Relaxed structures from a DFT study of an adlayer of chd on Ru(10-15)

They can include metastable forms and reference structures, such as a clean host or a free molecule. Learned potentials proposed many of the starting structures, and made any amorphous part.

A slab (C36H48Ru100), relaxed in rev-vdW-DF2 with the first 50 atoms held:
184
Lattice="14.2115 0 0 -6.4626 11.9131 0 0 0 25" pbc="T T F"
Ru 7.378 0.919 6
Ru 6.086 3.301 6
Ru 4.793 5.684 6
Ru 3.501 8.067 6
Ru 2.208 10.449 6
Ru 0.273 0.148 6.134
Ru -1.02 2.53 6.134
Ru -2.312 4.913 6.134
Ru -3.605 7.296 6.134
Ru -4.897 9.678 6.134
Ru 4.793 1.058 6.803
Ru 3.501 3.441 6.803
Ru 2.208 5.824 6.803
Ru 0.916 8.206 6.803
Ru -0.377 10.589 6.803
Ru 11.899 0.287 6.937
Ru 10.607 2.67 6.937
Ru 9.314 5.053 6.937
Ru 8.022 7.435 6.937
Ru 6.729 9.818 6.937
Ru 2.208 1.198 7.607
Ru 0.916 3.581 7.607
Ru -0.377 5.963 7.607
Ru -1.669 8.346 7.607
Ru -2.962 10.729 7.607
Ru 9.314 0.427 7.741
Ru 8.022 2.81 7.741
Ru 6.729 5.192 7.741
Ru 5.437 7.575 7.741
Ru 4.144 9.957 7.741
Ru -0.377 1.338 8.411
Ru -1.669 3.72 8.411
Ru -2.962 6.103 8.411
Ru -4.254 8.485 8.411
Ru -5.547 10.868 8.411
Ru 6.729 0.567 8.544
Ru 5.437 2.949 8.544
Ru 4.144 5.332 8.544
Ru 2.852 7.714 8.544
Ru 1.559 10.097 8.544
Ru 11.25 1.477 9.214
Ru 9.957 3.86 9.214
Ru 8.665 6.242 9.214
Ru 7.372 8.625 9.214
Ru 6.08 11.008 9.214
Ru 4.144 0.706 9.348
Ru 2.852 3.089 9.348
Ru 1.559 5.471 9.348
Ru 0.267 7.854 9.348
Ru -1.026 10.237 9.348
Ru 8.652 1.617 9.989
Ru 7.369 3.994 10.001
Ru 6.075 6.386 10.011
Ru 4.794 8.75 10.004
Ru 3.502 11.139 10.021
Ru 1.571 0.847 10.114
Ru 0.278 3.234 10.129
Ru -1.001 5.603 10.105
Ru -2.311 8.006 10.108
Ru -3.592 10.379 10.124
Ru 6.079 1.758 10.774
Ru 4.79 4.134 10.794
Ru 3.498 6.52 10.808
Ru 2.2 8.9 10.791
Ru 0.91 11.293 10.774
Ru 13.169 0.967 10.943
Ru 11.873 3.368 10.946
Ru 8.003 10.522 10.947
Ru 10.589 5.716 10.958
Ru 9.301 8.118 10.963
Ru 3.474 1.904 11.648
Ru 2.162 4.277 11.617
Ru 0.912 6.693 11.636
Ru -0.378 9.034 11.616
Ru -1.688 11.426 11.627
Ru 10.553 1.111 11.701
Ru 9.295 3.509 11.689
Ru 8.017 5.87 11.7
Ru 6.705 8.227 11.734
Ru 5.399 10.642 11.736
Ru 0.885 2.079 12.301
Ru -0.403 4.375 12.329
Ru -1.674 6.781 12.306
Ru -2.989 9.192 12.317
Ru -4.226 11.546 12.319
Ru 6.68 3.624 12.456
Ru 5.415 6.027 12.534
Ru 2.749 10.767 12.473
Ru 7.974 1.235 12.588
Ru 4.018 8.38 12.604
Ru 12.432 2.128 13.087
Ru 10.056 7.002 13.144
Ru 7.484 11.866 13.147
Ru 5.442 1.42 13.214
Ru 11.293 4.501 13.228
Ru 8.773 9.434 13.226
Ru 4.142 3.731 13.308
Ru 2.832 6.125 13.269
Ru 0.194 10.919 13.27
Ru 1.507 8.555 13.375
H 5.946 10.319 13.739
C 6.733 8.242 13.817
C 5.645 9.225 13.877
H 8.502 3.992 14.026
C 9.46 0.904 14.188
C -1.353 7.313 14.344
H -0.57 8.07 14.348
H 3.23 11.727 14.34
C 10.66 1.764 14.367
H 0.053 5.666 14.385
H 7.281 6.264 14.43
C 6.373 6.888 14.356
H 7.69 8.586 14.412
C -1.01 5.943 14.462
H -3.568 11.489 14.49
C -2.712 7.766 14.617
H 1.37 1.526 14.709
C 4.486 8.989 14.669
C -4.642 11.291 14.695
C 0.942 0.521 14.82
C 8.191 1.335 14.757
C 10.426 3.188 14.751
H -2.745 8.85 14.786
H 9.7 6.447 14.92
H 3.909 9.894 14.891
C 8.999 3.679 14.975
H 11.352 1.241 15.056
C -1.943 5.055 15.108
H 7.594 0.557 15.234
C 3.449 4.618 15.194
H 3.552 5.734 15.222
C 13.826 0.357 15.319
C 0.508 9.931 15.266
C -4.997 10.044 15.313
H 1.061 10.895 15.255
C 4.676 3.856 15.374
H 5.606 4.43 15.377
H -1.457 4.159 15.518
C -3.597 6.931 15.5
C 1.43 8.829 15.544
H 3.288 1.347 15.56
H 13.318 1.299 15.567
C 8.159 2.588 15.593
H 8.999 4.58 15.608
H -4.143 9.434 15.609
H 7.13 2.939 15.737
H 10.976 3.339 15.687
C 5.751 7.045 15.747
H -1.507 10.739 15.733
C 2.229 4.126 15.844
H 1.353 4.78 15.845
C 4.551 7.998 15.813
H 2.441 9.182 15.753
H 6.134 10.552 15.834
H 3.609 7.435 15.862
C -0.741 10.021 16.048
C -2.833 5.766 16.126
H 0.354 7.008 16.067
H 5.473 2.012 16.21
H 5.486 6.082 16.203
C 7.009 11.097 16.216
H 10.082 7.537 16.252
C 4.664 2.738 16.4
H 6.556 7.453 16.393
C 8.19 10.133 16.439
C 3.336 1.991 16.46
C 2.17 2.93 16.469
C 0.979 7.772 16.546
H 8.555 2.331 16.599
H 10.689 5.069 16.624
H 7.816 9.131 16.704
H 4.594 8.57 16.762
H -2.187 6.187 16.925
H 1.857 7.243 16.949
H 1.241 2.617 16.953
C -0.901 9.317 17.185
H 6.696 11.491 17.2
H 3.308 1.31 17.326
H -5.455 10.486 17.325
H 4.877 3.191 17.391
C 0.158 8.382 17.696
H -1.805 9.461 17.786
H -0.295 7.576 18.298
H 0.821 8.937 18.39

A slab (C36H48Ru100), relaxed in rev-vdW-DF2 with the first 50 atoms held:
184
Lattice="14.2115 0 0 -6.4626 11.9131 0 0 0 25" pbc="T T F"
Ru 7.378 0.919 6
Ru 6.086 3.301 6
Ru 4.793 5.684 6
Ru 3.501 8.067 6
Ru 2.208 10.449 6
Ru 0.273 0.148 6.134
Ru -1.02 2.53 6.134
Ru -2.312 4.913 6.134
Ru -3.605 7.296 6.134
Ru -4.897 9.678 6.134
Ru 4.793 1.058 6.803
Ru 3.501 3.441 6.803
Ru 2.208 5.824 6.803
Ru 0.916 8.206 6.803
Ru -0.377 10.589 6.803
Ru 11.899 0.287 6.937
Ru 10.607 2.67 6.937
Ru 9.314 5.053 6.937
Ru 8.022 7.435 6.937
Ru 6.729 9.818 6.937
Ru 2.208 1.198 7.607
Ru 0.916 3.581 7.607
Ru -0.377 5.963 7.607
Ru -1.669 8.346 7.607
Ru -2.962 10.729 7.607
Ru 9.314 0.427 7.741
Ru 8.022 2.81 7.741
Ru 6.729 5.192 7.741
Ru 5.437 7.575 7.741
Ru 4.144 9.957 7.741
Ru -0.377 1.338 8.411
Ru -1.669 3.72 8.411
Ru -2.962 6.103 8.411
Ru -4.254 8.485 8.411
Ru -5.547 10.868 8.411
Ru 6.729 0.567 8.544
Ru 5.437 2.949 8.544
Ru 4.144 5.332 8.544
Ru 2.852 7.714 8.544
Ru 1.559 10.097 8.544
Ru 11.25 1.477 9.214
Ru 9.957 3.86 9.214
Ru 8.665 6.242 9.214
Ru 7.372 8.625 9.214
Ru 6.08 11.008 9.214
Ru 4.144 0.706 9.348
Ru 2.852 3.089 9.348
Ru 1.559 5.471 9.348
Ru 0.267 7.854 9.348
Ru -1.026 10.237 9.348
Ru 8.654 1.609 10.011
Ru 7.357 3.997 10.004
Ru 6.081 6.378 10.006
Ru 4.784 8.769 10.044
Ru 3.477 11.143 10.007
Ru 1.565 0.857 10.095
Ru 0.273 3.25 10.121
Ru -1.009 5.626 10.112
Ru -2.302 8.006 10.123
Ru -3.598 10.379 10.11
Ru 6.07 1.744 10.79
Ru 4.799 4.139 10.757
Ru 3.512 6.526 10.805
Ru 2.204 8.902 10.789
Ru 0.906 11.286 10.797
Ru 13.178 0.98 10.927
Ru 11.869 3.384 10.947
Ru 10.603 5.746 10.935
Ru 9.295 8.148 10.949
Ru 7.985 10.514 10.937
Ru 3.475 1.863 11.602
Ru 2.159 4.29 11.619
Ru -0.4 9.03 11.621
Ru -1.694 11.452 11.644
Ru 10.546 1.13 11.712
Ru 9.27 3.512 11.686
Ru 8.031 5.862 11.695
Ru 0.911 6.681 11.656
Ru 6.708 8.246 11.711
Ru 5.389 10.637 11.762
Ru 0.864 2.082 12.317
Ru -0.393 4.404 12.326
Ru -1.677 6.815 12.31
Ru -2.966 9.159 12.307
Ru -4.291 11.575 12.336
Ru 8.016 1.232 12.521
Ru 6.692 3.599 12.451
Ru 5.463 5.936 12.593
Ru 4.112 8.307 12.582
Ru 2.755 10.7 12.629
Ru 12.602 2.273 13.063
Ru 8.73 9.374 13.135
Ru 7.463 11.834 13.117
Ru 4.086 3.736 13.18
Ru 11.321 4.608 13.166
Ru 10.052 7.004 13.15
Ru 2.837 6.116 13.281
Ru 0.197 10.964 13.267
Ru 5.421 1.4 13.356
Ru 1.414 8.522 13.37
C 10.693 1.119 13.828
H 5.468 11.183 13.751
C 4.372 11.566 13.835
H 7.373 7.458 14.056
C 9.338 1.604 14.237
C 6.341 7.122 14.234
H 9.34 2.696 14.271
H 11.524 1.617 14.475
C 5.304 8.118 14.454
C -4.283 11.664 14.536
H 1.303 1.758 14.629
H 3.189 0.147 14.699
C 1.069 0.683 14.689
C 6.124 5.809 14.748
H 5.613 9.148 14.655
H 7.672 9.362 14.714
C 3.516 10.835 14.717
H 7.007 5.171 14.825
H 4.848 3.793 14.889
H 8.753 4.448 14.855
H -1.953 7.311 14.874
C 4.01 7.673 14.874
C -4.531 10.263 14.873
H 3.285 5.478 15.017
C -2.736 6.553 14.956
H 3.885 9.865 15.006
C 4.543 2.708 15.098
C 0.252 9.728 15.112
C -2.335 5.181 15.166
H -3.643 9.699 15.162
H -1.805 10.495 15.235
C 14.035 0.281 15.268
C 10.859 4.198 15.305
H -1.282 4.947 15.341
H -0.1 6.837 15.307
C 10.149 6.98 15.303
H 3.377 8.421 15.316
H 0.74 10.724 15.292
H 7.71 0.798 15.382
H 6.649 2.493 15.355
C 8.775 0.997 15.525
C 5.707 1.938 15.466
C 1.109 8.608 15.481
C 8.393 9.834 15.514
H 13.381 1.096 15.608
H 11.187 3.209 15.638
C 3.832 6.341 15.573
H -4.119 8.019 15.619
C -1.131 9.725 15.617
H 2.523 3.338 15.702
C 9.441 4.589 15.708
C 3.331 2.633 15.924
C 5.186 5.761 15.942
C 3.003 11.613 15.91
H 2.006 8.914 16.036
C 0.412 7.406 16.099
C 7.552 10.954 16.128
C 9.353 6.039 16.179
H 8.3 6.358 16.246
H 8.535 8.997 16.215
H 6.517 10.606 16.294
H 8.847 1.725 16.358
H 5.091 4.761 16.389
H 9.089 3.916 16.509
H 3.187 6.492 16.453
H 1.149 6.716 16.534
H 2.351 10.993 16.549
H 3.896 11.836 16.532
C -1.515 8.907 16.616
H 6.293 0.26 16.746
H 5.625 6.403 16.735
C 5.646 1.15 16.77
H -2.515 11.696 16.752
C 3.197 1.756 16.936
H -2.513 9.014 17.053
H 7.968 11.192 17.13
C 4.242 0.732 17.234
H 9.769 6.106 17.206
C -0.615 7.836 17.158
H 2.27 1.738 17.516
H 6.08 1.809 17.549
H -1.213 6.965 17.48
H -0.1 8.204 18.068
H 4.267 0.506 18.313

A slab (C42H56Ru100), relaxed in rev-vdW-DF2 with the first 50 atoms held:
198
Lattice="14.2115 0 0 -6.4626 11.9131 0 0 0 25" pbc="T T F"
Ru 7.378 0.919 6
Ru 6.086 3.301 6
Ru 4.793 5.684 6
Ru 3.501 8.067 6
Ru 2.208 10.449 6
Ru 0.273 0.148 6.134
Ru -1.02 2.53 6.134
Ru -2.312 4.913 6.134
Ru -3.605 7.296 6.134
Ru -4.897 9.678 6.134
Ru 4.793 1.058 6.803
Ru 3.501 3.441 6.803
Ru 2.208 5.824 6.803
Ru 0.916 8.206 6.803
Ru -0.377 10.589 6.803
Ru 11.899 0.287 6.937
Ru 10.607 2.67 6.937
Ru 9.314 5.053 6.937
Ru 8.022 7.435 6.937
Ru 6.729 9.818 6.937
Ru 2.208 1.198 7.607
Ru 0.916 3.581 7.607
Ru -0.377 5.963 7.607
Ru -1.669 8.346 7.607
Ru -2.962 10.729 7.607
Ru 9.314 0.427 7.741
Ru 8.022 2.81 7.741
Ru 6.729 5.192 7.741
Ru 5.437 7.575 7.741
Ru 4.144 9.957 7.741
Ru -0.377 1.338 8.411
Ru -1.669 3.72 8.411
Ru -2.962 6.103 8.411
Ru -4.254 8.485 8.411
Ru -5.547 10.868 8.411
Ru 6.729 0.567 8.544
Ru 5.437 2.949 8.544
Ru 4.144 5.332 8.544
Ru 2.852 7.714 8.544
Ru 1.559 10.097 8.544
Ru 11.25 1.477 9.214
Ru 9.957 3.86 9.214
Ru 8.665 6.242 9.214
Ru 7.372 8.625 9.214
Ru 6.08 11.008 9.214
Ru 4.144 0.706 9.348
Ru 2.852 3.089 9.348
Ru 1.559 5.471 9.348
Ru 0.267 7.854 9.348
Ru -1.026 10.237 9.348
Ru 8.663 1.625 10.018
Ru 7.372 3.997 10.008
Ru 6.079 6.377 10.004
Ru 4.774 8.759 10.028
Ru 3.508 11.145 10.025
Ru 1.568 0.861 10.106
Ru 0.259 3.231 10.111
Ru -1.017 5.618 10.134
Ru -2.309 8.003 10.123
Ru -3.587 10.368 10.104
Ru 6.074 1.759 10.78
Ru 4.77 4.126 10.824
Ru 3.495 6.521 10.767
Ru 2.182 8.885 10.803
Ru 0.918 11.275 10.785
Ru 10.589 5.756 10.943
Ru 13.171 0.991 10.971
Ru 11.883 3.337 10.987
Ru 9.285 8.12 10.95
Ru 8.03 10.494 10.956
Ru 3.487 1.887 11.594
Ru 2.171 4.265 11.589
Ru 0.875 6.668 11.624
Ru -1.678 11.434 11.6
Ru 10.586 1.128 11.693
Ru 9.306 3.523 11.697
Ru 7.995 5.874 11.698
Ru 6.709 8.251 11.711
Ru -0.397 9.038 11.661
Ru 5.427 10.653 11.733
Ru 0.89 2.035 12.296
Ru -0.437 4.406 12.337
Ru -1.702 6.799 12.315
Ru -2.964 9.176 12.313
Ru -4.236 11.57 12.288
Ru 6.68 3.635 12.458
Ru 5.393 6.021 12.475
Ru 2.771 10.694 12.46
Ru 7.995 1.281 12.555
Ru 4.094 8.387 12.663
Ru 7.454 11.767 13.112
Ru 5.449 1.444 13.238
Ru 12.661 2.2 13.233
Ru 11.294 4.661 13.167
Ru 2.852 6.163 13.206
Ru 9.893 6.949 13.2
Ru 8.852 9.486 13.265
Ru 0.295 10.978 13.322
Ru 4.02 3.746 13.422
Ru 1.5 8.428 13.415
C 6.591 8.775 13.783
C 5.87 10.084 13.759
H -3.72 11.83 14.098
H 6.142 6.649 14.15
C 5.622 7.675 14.156
C 4.485 9.889 14.248
H 10.067 0.67 14.307
H 3.989 10.868 14.258
H 2.157 1.749 14.437
H 6.323 10.929 14.415
C 8.993 0.696 14.498
H 9.066 2.806 14.488
H 7.49 8.769 14.484
C -4.026 10.792 14.486
C 8.397 1.962 14.65
H 1.313 4.084 14.574
H 8.13 4.503 14.586
H -0.898 5.91 14.734
C 2.812 2.55 14.79
H 0.827 5.8 14.815
C 2.336 3.87 14.876
H -0.728 8.412 14.91
C 1.813 11.399 14.894
H -5.933 11.778 14.856
C 8.618 6.551 15.014
H 7.693 7.114 15.049
C 0.167 7.789 15.034
C -5.377 10.78 15.001
H 11.123 2.552 15.144
H 2.393 10.517 15.139
H -1.959 10.777 15.054
H 4.491 1.299 15.245
C 4.159 2.362 15.245
H 6.488 2.752 15.226
C 3.291 4.891 15.212
C -3.202 6.546 15.222
H -0.917 3.741 15.315
C 10.989 5.089 15.291
H 2.854 5.921 15.283
C -0.029 6.309 15.276
C 9.8 7.264 15.347
H -2.732 9.221 15.291
C 12.032 1.981 15.359
C -0.941 2.661 15.43
C 8.465 5.115 15.445
H -2.27 7.093 15.351
C -2.896 10.303 15.389
C 0.497 11.554 15.44
C 5.038 7.858 15.556
C 4.492 9.281 15.649
C 7.306 2.168 15.675
H -2.3 4.681 15.72
H 4.239 7.135 15.741
H -4.429 8.304 15.653
C 1.292 8.316 15.728
H 0.723 1.311 15.896
H 1.318 9.38 15.945
H 0.065 10.66 15.913
H 10.979 0.142 16.002
H 5.305 5.046 15.98
C 9.763 4.6 16.057
H 3.498 9.3 16.107
C 11.833 0.792 16.192
H 9.763 3.508 16.174
H 7.651 5.069 16.194
C 6.794 0.869 16.307
C 4.33 4.64 16.293
H 5.822 7.676 16.321
H 5.143 9.91 16.287
C 0.123 2.103 16.363
C 8.59 10.29 16.367
H 7.714 2.806 16.481
C 4.452 3.138 16.538
H 0.837 2.896 16.631
H 5.765 0.969 16.673
H 7.571 10.021 16.662
C -0.028 5.976 16.772
C 1.889 7.539 16.823
H -0.108 4.888 16.927
C -3.205 10.639 16.86
H 5.429 2.913 16.973
H -3.086 11.73 17.026
H 9.841 5.013 17.085
H 7.402 0.664 17.213
H 4.045 5.164 17.225
C -4.604 10.234 17.248
C 12.584 0.586 17.292
H 3.699 2.821 17.286
H -0.91 6.416 17.283
H 2.8 7.91 17.301
C 1.242 6.496 17.381
H -2.464 10.151 17.515
C -0.505 1.519 17.636
H 5.882 11.68 17.976
H 0.271 1.001 18.223
H -0.892 2.333 18.283
H 1.629 6.027 18.29
H -4.789 9.901 18.273

A slab (C42H56Ru100), relaxed in rev-vdW-DF2 with the first 50 atoms held:
198
Lattice="14.2115 0 0 -6.4626 11.9131 0 0 0 25" pbc="T T F"
Ru 7.378 0.919 6
Ru 6.086 3.301 6
Ru 4.793 5.684 6
Ru 3.501 8.067 6
Ru 2.208 10.449 6
Ru 0.273 0.148 6.134
Ru -1.02 2.53 6.134
Ru -2.312 4.913 6.134
Ru -3.605 7.296 6.134
Ru -4.897 9.678 6.134
Ru 4.793 1.058 6.803
Ru 3.501 3.441 6.803
Ru 2.208 5.824 6.803
Ru 0.916 8.206 6.803
Ru -0.377 10.589 6.803
Ru 11.899 0.287 6.937
Ru 10.607 2.67 6.937
Ru 9.314 5.053 6.937
Ru 8.022 7.435 6.937
Ru 6.729 9.818 6.937
Ru 2.208 1.198 7.607
Ru 0.916 3.581 7.607
Ru -0.377 5.963 7.607
Ru -1.669 8.346 7.607
Ru -2.962 10.729 7.607
Ru 9.314 0.427 7.741
Ru 8.022 2.81 7.741
Ru 6.729 5.192 7.741
Ru 5.437 7.575 7.741
Ru 4.144 9.957 7.741
Ru -0.377 1.338 8.411
Ru -1.669 3.72 8.411
Ru -2.962 6.103 8.411
Ru -4.254 8.485 8.411
Ru -5.547 10.868 8.411
Ru 6.729 0.567 8.544
Ru 5.437 2.949 8.544
Ru 4.144 5.332 8.544
Ru 2.852 7.714 8.544
Ru 1.559 10.097 8.544
Ru 11.25 1.477 9.214
Ru 9.957 3.86 9.214
Ru 8.665 6.242 9.214
Ru 7.372 8.625 9.214
Ru 6.08 11.008 9.214
Ru 4.144 0.706 9.348
Ru 2.852 3.089 9.348
Ru 1.559 5.471 9.348
Ru 0.267 7.854 9.348
Ru -1.026 10.237 9.348
Ru 8.667 1.62 10.016
Ru 7.377 3.999 9.998
Ru 6.072 6.381 10.014
Ru 4.794 8.758 10.007
Ru 3.512 11.147 10.002
Ru 1.571 0.845 10.133
Ru 0.268 3.233 10.12
Ru -1.018 5.618 10.137
Ru -2.296 7.994 10.135
Ru -3.607 10.381 10.121
Ru 6.071 1.761 10.757
Ru 4.786 4.135 10.776
Ru 3.488 6.516 10.795
Ru 2.212 8.89 10.788
Ru 0.903 11.285 10.789
Ru 10.611 5.733 10.917
Ru 9.274 8.174 10.91
Ru 8.006 10.5 10.92
Ru 13.169 0.993 10.961
Ru 11.879 3.36 10.986
Ru 3.462 1.899 11.633
Ru 2.167 4.283 11.59
Ru 0.883 6.632 11.649
Ru -1.668 11.424 11.58
Ru 10.594 1.137 11.685
Ru 9.295 3.515 11.705
Ru 7.969 5.87 11.718
Ru 6.713 8.242 11.709
Ru -0.398 9.059 11.671
Ru 5.435 10.63 11.768
Ru 0.882 2.025 12.32
Ru -0.407 4.409 12.334
Ru -1.688 6.769 12.328
Ru 6.691 3.652 12.431
Ru -2.964 9.173 12.405
Ru 2.787 10.786 12.414
Ru -4.268 11.524 12.442
Ru 5.36 5.937 12.488
Ru 4.077 8.359 12.538
Ru 8.02 1.282 12.561
Ru 9.878 6.904 13.007
Ru 7.473 11.741 13.078
Ru 5.454 1.453 13.208
Ru 12.592 2.188 13.202
Ru 11.259 4.644 13.23
Ru 1.558 8.539 13.232
Ru 8.65 9.327 13.239
Ru 4.079 3.764 13.305
Ru 2.835 6.151 13.351
Ru 0.365 10.952 13.382
C 4.582 10.15 13.986
C 5.996 10.495 14.113
H 3.93 11.052 14.084
H 4.022 0.432 14.185
H 1.577 3.032 14.28
H 6.364 7.418 14.267
C -2.42 10.195 14.256
C -3.145 11.478 14.337
H -1.316 10.17 14.4
H 9.852 0.96 14.518
C 8.773 0.89 14.614
C 8.046 2.105 14.648
H 8.64 3.022 14.631
C 4.106 8.932 14.623
C 6.977 9.513 14.641
H 6.067 11.512 14.598
C 2.343 3.696 14.707
C -3.125 9.04 14.677
H 5.861 2.562 14.753
H 10.092 6.854 14.796
C 10.199 5.695 14.881
C 1.92 5.057 15.002
H 0.852 5.3 14.962
H -2.536 8.165 14.981
H 3.064 9.011 15.003
C 1.703 11.541 15.048
H 8.064 5.13 15.117
C 6.435 8.157 15.097
H 11.009 2.633 15.158
H -1.933 6.168 15.229
C -4.501 9.238 15.174
C 11.879 1.978 15.307
C -1.026 2.551 15.292
C 3.487 3.139 15.344
H -0.919 3.636 15.339
H 2.369 10.727 15.341
H 0.289 0.858 15.418
H 3.519 2.051 15.413
C 6.739 2.186 15.397
C -2.704 5.408 15.404
H 7.417 9.986 15.524
C 0.368 11.567 15.538
C 9.017 5.229 15.647
C 2.864 5.946 15.584
H 5.018 5.537 15.663
H 9.285 8.34 15.65
C 5.043 8.376 15.67
C -3.748 11.631 15.731
H 2.125 0.634 15.802
H 7.121 7.717 15.842
H 0.728 8.709 15.926
C 0.036 1.755 16.02
H 2.474 6.872 16.013
H 0.957 2.34 16.127
H 6.788 3.064 16.068
H 4.644 7.471 16.116
H 0.035 10.675 16.078
H 10.668 0.318 16.158
C 11.621 0.848 16.214
C 6.353 0.937 16.18
C -4.564 10.406 16.165
C 4.11 5.378 16.273
H 5.269 0.923 16.364
H -5.601 10.705 16.383
H -2.902 11.753 16.437
H 5.111 9.13 16.486
C 3.989 3.885 16.554
H 11.458 3.664 16.739
C 11.573 4.754 16.779
H 4.948 3.489 16.92
H -1.097 7.374 16.907
C 9.115 5.084 16.981
C 0.8 8.386 16.974
H -4.168 10.034 17.131
C 12.457 0.549 17.231
H 6.829 0.977 17.183
H -1.656 4.944 17.238
H 4.265 5.912 17.227
H 0.303 6.327 17.186
C -0.45 1.269 17.388
H 3.256 3.724 17.373
C -0.139 7.314 17.447
H 2.493 9.589 17.435
H 8.231 4.838 17.578
C 10.437 5.281 17.672
H 0.311 0.613 17.844
C 1.771 8.848 17.788
H 10.582 6.358 17.897
H 5.709 11.703 17.965
H -0.568 2.123 18.088
H 10.452 4.758 18.642
C -0.375 7.397 18.958
C 1.911 8.319 19.14
H -1.05 8.251 19.178
H -0.897 6.496 19.314
C 0.916 7.608 19.705
H 2.83 8.528 19.693
H 1.004 7.239 20.729
